Relaxed structures from a DFT study of these cases:
- W on In's site with added H near the interface of amorphous Al2O3 on amorphous In3GaZn2O8
- W on In's site near the interface of amorphous Al2O3 on amorphous In3GaZn2O8

They can include metastable forms and reference structures, such as a clean host or a free molecule. Learned potentials proposed many of the starting structures, and made any amorphous part.

A periodic cell (Al52Ga10HIn29O158WZn20, charge +3, net moment 1 μB), relaxed in r2SCAN:
271
Lattice="11 0 0 0 11 0 0 0 26.1985" pbc="T T T"
O 0.345 10.134 0.206
In 8.298 3.504 0.31
O 7.512 9.457 0.266
In 2.529 3.767 0.596
O 5.571 7.111 0.606
Zn 6.86 0.2 0.835
Zn 3.547 0.399 0.761
Ga 5.735 5.232 1.047
O 9.251 5.187 0.989
In 3.495 7.449 1.074
In 9.379 9.159 1.105
O 5.974 3.189 1.169
O 1.348 7.783 1.199
O 3.853 5.207 1.422
In 0.092 6.09 1.404
Zn 0.02 2.543 1.567
O 9.162 2.279 1.739
O 3.27 9.713 1.697
O 3.3 2.08 1.935
Zn 1.335 9.765 1.94
O 1.04 4.04 2.292
O 9.393 7.537 2.45
O 5.807 0.132 2.495
O 0.839 0.869 2.51
O 8.807 10.572 2.584
Zn 8.451 5.745 2.657
In 5.324 2.164 2.817
O 6.522 5.616 2.784
O 3.97 7.287 3.144
Ga 10.308 0.21 3.418
Ga 2.299 1.587 3.447
Zn 4.106 5.21 3.399
Zn 8.822 2.795 3.535
In 4.317 9.524 3.485
O 0.524 6.562 3.644
O 0.195 9.524 3.627
O 7.144 1.978 4.015
O 9.413 4.561 4.03
Zn 2.285 7.162 4.143
Ga 10.173 7.808 4.134
O 6.147 8.927 4.192
In 7.251 10.708 4.163
O 3.417 0.35 4.296
O 4.689 3.563 4.267
In 0.624 4.481 4.323
In 6.42 6.911 4.547
O 10.053 1.565 4.599
O 1.764 2.619 4.892
O 2.652 5.37 4.85
O 8.544 7.196 5.087
O 2.917 8.739 5.115
Zn 1.185 9.604 5.302
O 8.77 10.229 5.649
In 6.301 2.915 5.667
O 6.831 5.036 5.717
O 10.881 8.206 5.949
O 6.169 0.396 5.962
Zn 4.213 0.5 6.034
In 3.188 3.89 6.109
In 8.944 5.092 6.051
O 0.073 4.866 6.343
O 5.33 7.103 6.413
In 9.211 1.123 6.453
Zn 1.248 1.602 6.513
O 4.494 2.345 6.645
O 8.159 2.994 6.765
In 3.786 8.256 6.93
In 8.875 8.48 6.864
O 1.542 10.66 6.852
Zn 0.387 6.622 7.024
Zn 5.899 5.533 7.352
O 10.747 1.661 7.677
O 2.117 2.953 7.706
O 9.392 6.533 7.701
O 1.884 7.795 7.939
O 4.345 10.064 7.864
In 6.423 10.795 7.947
O 4.272 4.749 8.12
O 7.332 8.91 8.235
Ga 1.027 9.559 8.192
O 8.322 0.631 8.332
In 3.981 2.64 8.71
O 10.273 9.263 8.818
O 5.912 1.691 8.911
In 7.787 2.77 8.862
In 0.422 3.071 9.048
O 6.95 4.845 8.979
Zn 8.784 5.597 9.257
O 9.514 3.838 9.662
Zn 2.006 7.583 9.903
O 1.858 9.676 9.893
In 9.365 0.116 10.017
O 3.166 1.171 9.997
In 3.944 10.249 9.978
In 5.151 5.17 10.074
O 5.057 7.313 10.173
In 6.817 8.382 10.165
Ga 10.117 8.112 10.333
O 1.853 3.806 10.4
O 10.836 1.459 10.489
O 8.501 7.148 10.532
O 5.993 10.303 10.5
O 0.345 6.809 10.568
Zn 1.445 0.503 10.714
O 4.663 3.256 10.724
O 7.981 1.653 10.831
Zn 5.996 1.625 10.919
O 2.913 6.773 11.377
O 9.82 9.57 11.494
Ga 3.012 2.78 11.563
In 9.341 2.826 11.819
In 1.368 5.295 11.876
O 3.78 9.406 12.044
O 5.382 5.706 12.211
W 4.456 7.408 12.25
Zn 8.417 6.228 12.291
O 2.137 1.295 12.37
O 10.813 4.023 12.464
O 7.994 4.454 12.541
O 6.136 8.295 12.504
O 5.299 1.231 12.673
Zn 5.594 10.331 12.695
O 2.901 4.119 12.835
H 5.475 4.944 12.889
O 10.038 1.377 13.334
Ga 9.975 9.105 13.305
O 8.739 7.69 13.446
In 2.452 9.573 13.638
Ga 0.857 1.457 13.656
O 0.663 8.399 13.681
O 3.692 7.559 13.916
O 0.883 5.695 14.005
Ga 5.873 2.106 14.146
O 5.671 3.965 14.091
Al 10.961 4.23 14.196
Al 7.597 4.213 14.264
O 7.676 2.421 14.474
Zn 3.735 4.378 14.461
In 7.107 8.344 14.577
O 6.31 10.273 14.558
O 1.282 10.955 14.617
O 0.942 2.9 14.773
O 9.428 9.951 14.849
Al 0.709 7.123 14.935
O 9.404 4.538 14.961
In 9.136 1.089 15.239
O 7.274 5.75 15.284
O 3.047 9.347 15.652
O 5.221 1.534 15.83
O 10.182 7.256 15.841
O 4.032 5.767 15.889
Al 3.654 7.631 15.912
O 5.601 7.658 15.937
Al 8.957 5.964 15.978
O 1.934 6.902 16.143
Al 6.109 10.993 16.173
O 3.018 3.527 16.271
Al 9.745 8.962 16.33
Al 1.826 10.497 16.309
Al 5.759 5.823 16.374
Al 1.205 2.638 16.56
O 8.058 8.428 16.598
O 7.763 0.372 16.736
O 10.368 2.068 16.703
Al 2.336 5.202 16.696
O 2.061 1.134 16.87
Al 4.536 2.812 16.935
O 0.279 9.694 16.946
O 0.625 4.34 17.012
O 5.752 4.13 17.135
O 5.472 9.829 17.339
Al 9.737 3.545 17.468
O 8.845 5.113 17.504
Al 6.521 8.262 17.491
O 8.011 2.834 17.853
O 6.59 6.378 17.947
O 3.836 7.759 17.851
Al 7.235 4.412 18.122
O 2.58 10.226 18.172
Al 7.868 1.164 18.333
O 4.199 1.995 18.429
O 2.519 5.323 18.438
Al 4.097 9.412 18.366
Al 2.513 1.112 18.715
O 1.395 2.584 18.748
Al 0.813 9.605 18.691
Al 2.705 6.971 18.968
Al 1.1 4.383 19.117
O 6.44 0.554 19.183
O 10.163 3.484 19.234
O 1.308 7.985 19.167
O 6.798 8.539 19.234
O 9.307 0.846 19.336
O 10.133 9.087 19.286
O 0.8 0.217 19.539
Al 10.86 1.835 19.535
O 0.003 5.738 19.487
Al 7.184 6.803 19.688
O 7.475 4.733 19.868
Al 10.639 7.434 19.936
Al 5.045 1.517 19.955
Al 9.4 5.041 20.033
O 8.892 6.811 20.044
O 4.511 9.361 20.143
Al 6.356 9.975 20.325
Al 9.442 10.339 20.282
O 3.336 0.86 20.384
O 3.43 6.781 20.546
O 5.873 2.832 20.931
O 1.843 4.301 20.876
O 5.908 6.391 20.862
O 7.946 10.202 21.103
O 0.423 1.913 21.26
Al 6.08 4.641 21.311
Al 4.808 7.76 21.311
O 5.53 0.355 21.415
Al 0.927 0.2 21.476
O 2.038 9.827 21.546
Al 3.758 10.463 21.513
Al 2.934 5.494 21.635
O 0.126 7.429 21.646
O 9.752 4.676 21.735
O 10.388 10.411 21.745
O 6.155 8.77 21.961
Al 1.371 3.094 22.084
O 4.345 4.564 22.196
Al 6.416 1.696 22.265
Al 1.678 8.164 22.407
Al 0.135 5.771 22.573
O 3.614 8.312 22.578
O 8.108 2.151 22.685
Al 7.55 9.506 22.679
O 7.138 4.784 22.811
O 1.915 6.33 22.791
Al 8.694 3.879 22.91
O 2.763 2.392 22.968
O 0.687 4.076 23.309
O 3.932 10.9 23.334
O 0.973 0.43 23.44
Al 10.449 9.998 23.449
Al 4.115 3.393 23.512
O 8.987 8.866 23.494
O 7.012 10.989 23.642
O 5.557 2.362 23.685
Al 2.607 0.876 23.892
O 0.734 8.81 23.883
O 10.124 5.952 24.009
O 5.008 6.428 24.039
Al 8.338 1.235 24.238
Al 6.543 5.72 24.223
Al 4.111 7.875 24.202
Al 5.357 10.755 24.385
Al 9.289 7.375 24.49
O 9.781 0.294 24.579
O 9.268 3.497 24.555
O 7.57 7.063 24.836
O 5.354 9.051 24.828
Al 10.959 4.111 24.901
O 3.988 3.391 25.291
O 2.79 8.031 25.347
Al 0.454 0.72 25.366
O 2.279 0.766 25.577
Al 5.662 2.59 25.602
O 6.553 4.556 25.563
O 7.421 1.753 25.665
Al 1.003 8.45 25.65
O 0.341 2.471 25.816
Al 6.539 8.163 25.814
O 5.151 0.749 25.852
O 10.242 7.831 25.898
O 1.036 5.043 25.982

A periodic cell (Al52Ga10HIn29O158WZn20, charge +2), relaxed in r2SCAN:
271
Lattice="11 0 0 0 11 0 0 0 26.1985" pbc="T T T"
O 0.374 10.128 0.211
In 8.296 3.49 0.323
O 7.539 9.457 0.26
In 2.525 3.729 0.575
O 5.571 7.107 0.595
Zn 6.877 0.2 0.817
Zn 3.591 0.357 0.777
O 9.301 5.158 0.942
Ga 5.731 5.216 1.02
O 5.975 3.171 1.144
In 3.504 7.435 1.082
In 9.401 9.151 1.106
O 1.363 7.766 1.193
O 3.854 5.181 1.4
In 0.128 6.065 1.413
Zn 0.012 2.549 1.584
O 9.159 2.247 1.735
O 3.283 9.677 1.707
O 3.296 2.055 1.923
Zn 1.35 9.736 1.955
O 1.051 4.044 2.275
O 5.798 0.138 2.439
O 9.396 7.506 2.414
O 0.819 0.878 2.506
Zn 8.481 5.699 2.618
O 8.825 10.531 2.615
O 6.556 5.566 2.705
In 5.324 2.148 2.788
O 3.958 7.236 3.152
Ga 10.335 0.174 3.435
Ga 2.299 1.552 3.436
Zn 4.029 5.149 3.373
In 4.274 9.457 3.536
Zn 8.823 2.727 3.551
O 0.514 6.548 3.633
O 0.223 9.501 3.612
O 7.126 1.955 3.987
O 9.431 4.503 3.972
O 6.169 8.896 4.038
Ga 10.128 7.775 4.114
In 7.227 10.687 4.125
Zn 2.272 7.134 4.184
O 3.368 0.281 4.273
O 4.634 3.502 4.256
In 0.618 4.471 4.321
In 6.386 6.868 4.426
O 9.982 1.462 4.66
O 2.626 5.322 4.829
O 1.73 2.599 4.852
O 8.475 7.131 5.019
O 2.919 8.661 5.199
Zn 1.168 9.498 5.354
O 6.814 4.92 5.578
In 6.237 2.817 5.66
O 8.583 10.173 5.794
O 6.131 0.371 5.888
O 10.721 8.203 5.878
Zn 4.114 0.309 6.046
In 8.888 5.058 5.975
In 3.22 3.817 6.057
O -0.001 4.877 6.314
O 5.401 7.085 6.265
In 9.112 1.05 6.529
Zn 1.128 1.635 6.467
O 4.444 2.154 6.63
O 8.07 2.955 6.771
O 1.296 10.711 6.82
In 8.734 8.387 6.882
Zn 0.282 6.634 7.004
In 3.754 8.007 7.053
Zn 5.987 5.54 7.226
O 10.619 1.831 7.617
O 9.26 6.483 7.641
O 4.245 10.028 7.622
O 2.069 2.988 7.653
O 4.393 4.516 7.815
O 1.572 7.864 7.811
In 6.385 10.648 7.817
Ga 0.865 9.585 8.185
O 8.111 0.739 8.42
O 7.186 8.796 8.356
In 3.939 2.543 8.633
In 7.894 2.92 8.858
O 6.881 4.891 8.944
O 3.952 7.119 8.925
O 10.132 9.316 8.886
In 0.406 3.122 8.98
O 5.398 0.959 9.282
Zn 8.692 5.726 9.301
O 9.56 3.986 9.668
Zn 2.241 7.518 9.718
In 3.796 10.537 9.659
In 4.82 5.395 9.766
O 1.812 9.751 9.813
O 2.76 1.371 9.935
In 9.018 0.032 10.202
O 10.578 1.435 10.435
Ga 10.309 8.223 10.432
In 6.846 8.287 10.379
O 1.602 3.927 10.469
O 4.524 3.406 10.563
O 0.598 6.954 10.619
O 8.746 7.17 10.642
Zn 1.161 0.379 10.794
O 7.782 2.093 10.818
O 4.742 9.146 10.874
Zn 5.862 1.92 10.993
O 5.719 6.653 11.203
O 7.463 10.103 11.176
Ga 2.825 2.825 11.422
O 3.133 6.726 11.481
O 10.318 9.678 11.622
In 9.505 2.841 11.687
In 1.401 5.457 11.943
H 6.866 5.043 12.234
O 1.986 1.359 12.296
W 4.396 7.8 12.289
Zn 9.054 6.172 12.37
O 10.404 4.541 12.474
O 7.706 4.783 12.645
O 5.389 1.191 12.705
Zn 6.319 10.488 12.694
O 2.853 4.119 12.785
O 6.05 8.428 12.933
O 10.044 1.538 13.328
Ga 10.127 9.122 13.378
O 8.883 7.713 13.511
In 2.565 9.602 13.521
Ga 0.865 1.455 13.702
O 0.764 8.393 13.834
O 3.86 7.366 13.953
O 0.941 5.694 14.095
Ga 5.885 2.093 14.201
O 5.663 3.934 14.232
Al 10.891 4.311 14.208
Zn 3.834 4.554 14.306
Al 7.495 4.277 14.388
O 7.697 2.483 14.489
O 1.354 10.956 14.586
O 0.905 2.975 14.717
In 7.213 8.354 14.661
O 6.615 10.405 14.654
O 9.53 10.004 14.902
O 9.348 4.618 14.978
Al 0.77 7.133 15.042
In 9.121 1.117 15.246
O 7.267 5.794 15.404
O 3.091 9.325 15.624
O 5.275 1.534 15.896
O 4.073 5.762 15.924
O 10.239 7.264 15.943
Al 3.709 7.647 15.937
O 5.643 7.69 16.016
Al 8.962 6.026 16.06
Al 6.213 0.034 16.249
O 2 6.901 16.227
O 3.017 3.52 16.273
Al 1.886 10.491 16.269
Al 9.815 8.992 16.373
Al 1.237 2.668 16.513
Al 5.767 5.858 16.466
O 10.392 2.108 16.674
Al 2.401 5.189 16.707
O 8.128 8.424 16.661
O 7.858 0.397 16.83
O 2.053 1.141 16.856
Al 4.553 2.844 16.935
O 0.648 4.347 17.037
O 0.355 9.705 16.962
O 5.767 4.157 17.217
O 5.533 9.858 17.38
Al 9.786 3.566 17.492
Al 6.566 8.286 17.537
O 8.889 5.135 17.566
O 8.054 2.866 17.891
O 3.889 7.776 17.888
O 6.631 6.399 18.017
Al 7.268 4.433 18.171
O 2.637 10.256 18.174
Al 7.923 1.207 18.398
O 4.22 2.011 18.43
Al 4.142 9.432 18.382
O 2.568 5.317 18.457
Al 2.546 1.13 18.702
Al 0.874 9.626 18.697
O 1.435 2.589 18.783
Al 2.741 6.975 18.971
Al 1.137 4.389 19.122
O 6.479 0.589 19.212
O 1.356 8.005 19.188
O 10.211 3.497 19.257
O 6.846 8.566 19.276
O 10.177 9.104 19.285
O 9.358 0.875 19.388
O 0.048 5.757 19.491
O 0.841 0.223 19.561
Al 10.913 1.85 19.566
Al 7.229 6.831 19.734
O 7.518 4.748 19.914
Al 10.687 7.452 19.944
Al 5.066 1.543 19.957
Al 9.445 5.06 20.037
O 8.938 6.831 20.069
O 4.548 9.379 20.162
Al 6.391 10.002 20.349
Al 9.488 10.347 20.297
O 3.368 0.878 20.388
O 3.466 6.791 20.556
O 5.9 2.85 20.935
O 1.867 4.314 20.895
O 5.947 6.412 20.898
O 7.987 10.22 21.118
O 0.455 1.915 21.291
Al 6.117 4.655 21.323
Al 4.838 7.779 21.327
O 5.559 0.374 21.427
Al 0.965 0.203 21.493
Al 3.79 10.489 21.512
Al 2.965 5.505 21.643
O 2.08 9.835 21.558
O 9.795 4.684 21.737
O 0.165 7.436 21.657
O 10.43 10.405 21.76
O 6.186 8.795 21.981
Al 1.401 3.103 22.1
O 4.375 4.573 22.198
Al 6.451 1.71 22.264
Al 1.716 8.168 22.418
Al 0.167 5.773 22.584
O 3.641 8.306 22.594
O 8.143 2.164 22.669
Al 7.588 9.523 22.692
O 7.176 4.792 22.82
O 1.944 6.331 22.806
Al 8.733 3.89 22.909
O 2.792 2.393 22.976
O 0.709 4.077 23.327
O 3.962 10.905 23.333
O 1.01 0.428 23.458
Al 4.144 3.4 23.508
O 9.019 8.869 23.502
Al 10.483 10.001 23.466
O 7.051 0.005 23.644
O 5.588 2.376 23.679
Al 2.643 0.879 23.909
O 0.766 8.81 23.889
O 10.123 5.937 24.006
O 5.033 6.423 24.042
Al 8.389 1.275 24.237
Al 6.571 5.725 24.228
Al 4.137 7.87 24.216
Al 5.393 10.75 24.372
Al 9.308 7.373 24.493
O 9.815 0.306 24.587
O 9.291 3.451 24.552
O 7.591 7.068 24.844
O 5.381 9.051 24.828
Al 10.971 4.107 24.915
O 4.007 3.386 25.283
Al 0.492 0.717 25.384
O 2.814 8.029 25.352
O 2.316 0.762 25.594
Al 5.673 2.572 25.59
O 6.577 4.557 25.558
O 7.437 1.75 25.656
Al 1.027 8.444 25.655
O 5.164 0.743 25.829
O 0.385 2.474 25.831
Al 6.556 8.164 25.825
O 10.264 7.835 25.889
O 1.063 5.048 25.967

A periodic cell (Al52Ga10HIn29O158WZn20, charge +2), relaxed in r2SCAN:
271
Lattice="11 0 0 0 11 0 0 0 26.1985" pbc="T T T"
O 7.529 9.487 0.246
O 0.321 10.075 0.21
In 8.231 3.531 0.401
In 2.549 3.771 0.637
O 5.538 7.156 0.59
Zn 6.923 0.244 0.83
Zn 3.581 0.376 0.769
O 9.211 5.206 0.995
Ga 5.725 5.277 1.041
In 3.473 7.47 1.089
In 9.385 9.127 1.078
O 5.976 3.208 1.162
O 1.321 7.745 1.169
O 3.85 5.232 1.416
In 0.076 6.05 1.407
Zn 0.037 2.49 1.619
O 9.175 2.275 1.736
O 3.259 9.698 1.71
O 3.289 2.07 1.918
Zn 1.328 9.732 1.954
O 1.032 4.031 2.281
O 9.409 7.527 2.423
O 5.818 0.143 2.45
O 0.849 0.833 2.529
O 8.817 10.565 2.553
Zn 8.442 5.762 2.691
In 5.318 2.162 2.813
O 6.51 5.642 2.761
O 3.961 7.29 3.151
Ga 10.3 0.173 3.445
Zn 4.126 5.229 3.409
Ga 2.312 1.571 3.458
Zn 8.843 2.79 3.546
In 4.307 9.525 3.511
O 0.529 6.548 3.623
O 0.193 9.495 3.619
O 7.149 2 3.973
O 9.42 4.563 4.022
Ga 10.174 7.787 4.125
In 7.253 10.728 4.142
O 4.688 3.566 4.245
Zn 2.282 7.163 4.177
O 6.152 8.945 4.185
O 3.486 0.387 4.288
In 0.627 4.479 4.332
O 10.059 1.559 4.592
In 6.403 6.924 4.559
O 2.643 5.361 4.832
O 1.766 2.618 4.883
O 8.536 7.185 5.051
O 2.903 8.758 5.114
Zn 1.154 9.582 5.323
O 8.795 10.234 5.609
In 6.305 2.902 5.656
O 6.819 5.037 5.708
O 6.204 0.465 5.935
O 10.866 8.174 5.931
Zn 4.213 0.498 6.076
In 3.187 3.905 6.111
In 8.935 5.081 6.054
O 0.069 4.866 6.346
O 5.265 7.084 6.378
In 9.204 1.122 6.457
Zn 1.254 1.604 6.514
O 4.494 2.367 6.641
O 8.162 3.007 6.762
In 8.863 8.48 6.841
O 1.478 10.662 6.855
In 3.763 8.282 6.958
Zn 0.377 6.616 7.062
Zn 5.888 5.549 7.344
O 10.738 1.713 7.649
O 2.122 2.961 7.708
O 9.365 6.529 7.685
O 4.319 10.162 7.794
In 6.425 10.829 7.92
O 1.846 7.801 7.956
O 4.253 4.775 8.132
O 7.247 8.894 8.132
Ga 0.974 9.556 8.202
O 8.322 0.648 8.344
In 3.988 2.664 8.708
O 10.224 9.238 8.832
O 5.906 1.714 8.91
In 7.782 2.789 8.863
In 0.406 3.094 9.026
O 6.925 4.881 8.996
Zn 8.761 5.625 9.258
O 9.504 3.87 9.682
Zn 2.007 7.618 9.931
O 1.834 9.71 9.889
In 3.926 10.27 9.947
O 3.155 1.222 10.041
In 9.286 0.091 10.09
In 5.118 5.225 10.067
In 6.845 8.437 10.112
O 5.056 7.391 10.227
O 1.819 3.786 10.419
Ga 10.123 8.102 10.362
O 10.783 1.478 10.49
O 5.982 10.337 10.507
O 0.362 6.8 10.601
O 8.494 7.144 10.567
Zn 1.391 0.503 10.702
O 4.677 3.303 10.741
Zn 5.988 1.642 10.916
O 7.96 1.698 10.86
O 2.919 6.787 11.406
Ga 3.006 2.731 11.525
O 9.909 9.545 11.563
In 9.388 2.857 11.78
In 1.379 5.288 11.876
O 3.778 9.397 12.037
O 5.334 5.754 12.31
Zn 8.388 6.199 12.29
W 4.492 7.318 12.303
O 2.117 1.245 12.381
O 10.77 4.122 12.527
O 7.983 4.42 12.624
O 6.113 8.323 12.593
Zn 5.577 10.313 12.642
O 5.298 1.222 12.686
O 2.905 4.067 12.816
H 5.543 4.231 13.2
Ga 10.003 9.021 13.338
O 10.03 1.426 13.368
O 8.751 7.617 13.519
In 2.428 9.615 13.568
Ga 0.85 1.444 13.664
O 0.707 8.352 13.726
O 3.756 7.455 13.934
O 5.627 3.854 14.104
O 1.022 5.642 14.116
Ga 5.94 1.956 14.187
Al 0.009 4.233 14.255
Al 7.737 4.174 14.349
Zn 3.594 4.346 14.487
O 7.683 2.407 14.596
In 7.121 8.409 14.566
O 6.346 10.353 14.579
O 1.256 10.935 14.629
O 0.983 2.879 14.788
O 9.431 9.903 14.871
Al 0.768 7.1 14.988
O 9.461 4.532 15.07
In 9.179 1.044 15.266
O 7.28 5.654 15.339
O 3.071 9.329 15.584
O 5.245 1.52 15.884
O 4.036 5.742 15.887
O 10.241 7.236 15.883
Al 3.681 7.625 15.926
O 5.627 7.637 15.93
Al 8.942 6.023 16.037
O 1.972 6.925 16.221
Al 6.143 10.988 16.228
O 3.029 3.516 16.3
Al 1.86 10.475 16.292
Al 5.759 5.801 16.379
Al 9.778 8.932 16.354
Al 1.235 2.619 16.582
O 8.097 8.316 16.604
O 10.401 2.056 16.718
Al 2.342 5.202 16.723
O 7.812 0.329 16.773
O 2.099 1.112 16.866
O 0.312 9.681 16.943
Al 4.544 2.799 16.966
O 0.646 4.338 17
O 5.753 4.113 17.145
O 5.497 9.794 17.343
Al 9.767 3.569 17.422
Al 6.537 8.222 17.495
O 8.864 5.138 17.558
O 8.035 2.841 17.826
O 3.872 7.741 17.866
O 6.58 6.358 17.957
Al 7.243 4.407 18.125
O 2.615 10.204 18.156
Al 7.891 1.178 18.342
Al 4.125 9.392 18.381
O 4.209 1.994 18.46
O 2.54 5.308 18.462
Al 2.533 1.098 18.721
O 1.424 2.582 18.727
Al 0.842 9.601 18.683
Al 2.721 6.963 18.98
Al 1.106 4.377 19.126
O 6.449 0.564 19.162
O 10.199 3.486 19.192
O 1.329 7.987 19.171
O 6.809 8.526 19.234
O 9.329 0.851 19.334
O 10.146 9.089 19.259
O 0.019 5.752 19.441
O 0.829 0.219 19.511
Al 10.878 1.835 19.509
Al 7.187 6.789 19.702
O 7.478 4.731 19.868
Al 10.647 7.434 19.917
Al 5.065 1.523 19.988
Al 9.413 5.039 19.967
O 8.901 6.81 20.022
O 4.522 9.352 20.148
Al 6.362 9.974 20.318
Al 9.451 10.336 20.266
O 3.336 0.857 20.398
O 3.426 6.78 20.572
O 1.824 4.307 20.896
O 5.91 6.383 20.873
O 5.896 2.825 20.965
O 7.953 10.212 21.081
O 0.439 1.909 21.234
Al 6.1 4.628 21.335
Al 4.818 7.751 21.343
O 5.548 0.357 21.396
Al 0.946 0.199 21.46
O 2.043 9.816 21.521
Al 3.768 10.457 21.51
O 9.811 4.646 21.642
O 0.12 7.434 21.628
Al 2.922 5.495 21.661
O 10.402 10.412 21.719
O 6.164 8.784 21.964
Al 1.342 3.096 22.094
O 4.338 4.564 22.206
Al 6.486 1.671 22.316
Al 1.667 8.166 22.396
Al 0.083 5.768 22.545
O 3.6 8.321 22.581
O 8.147 2.283 22.688
Al 7.535 9.581 22.681
O 7.155 4.851 22.827
O 1.866 6.316 22.806
O 2.735 2.413 22.997
Al 8.78 4.074 22.969
O 0.615 4.054 23.331
O 3.947 10.921 23.308
O 0.987 0.426 23.407
Al 10.433 10.021 23.43
Al 4.114 3.392 23.517
O 8.963 8.914 23.485
O 6.998 0.09 23.574
O 5.558 2.38 23.691
O 9.807 5.894 23.795
Al 2.612 0.866 23.882
O 0.716 8.817 23.863
O 4.979 6.463 24.006
Al 6.514 5.77 24.225
Al 4.106 7.921 24.212
Al 8.516 1.512 24.274
Al 9.218 7.387 24.434
Al 5.379 10.814 24.366
O 9.811 0.336 24.57
O 9.305 3.362 24.598
O 7.516 7.121 24.837
O 5.347 9.105 24.818
Al 0.029 3.875 24.963
O 3.977 3.394 25.297
O 2.775 8.039 25.341
Al 0.49 0.625 25.385
O 2.304 0.635 25.557
Al 5.658 2.596 25.599
O 6.542 4.604 25.562
Al 0.984 8.415 25.629
O 7.432 1.79 25.666
O 5.157 0.775 25.845
O 10.233 7.77 25.82
Al 6.516 8.22 25.823
O 0.417 2.355 25.863
O 0.988 4.973 25.963
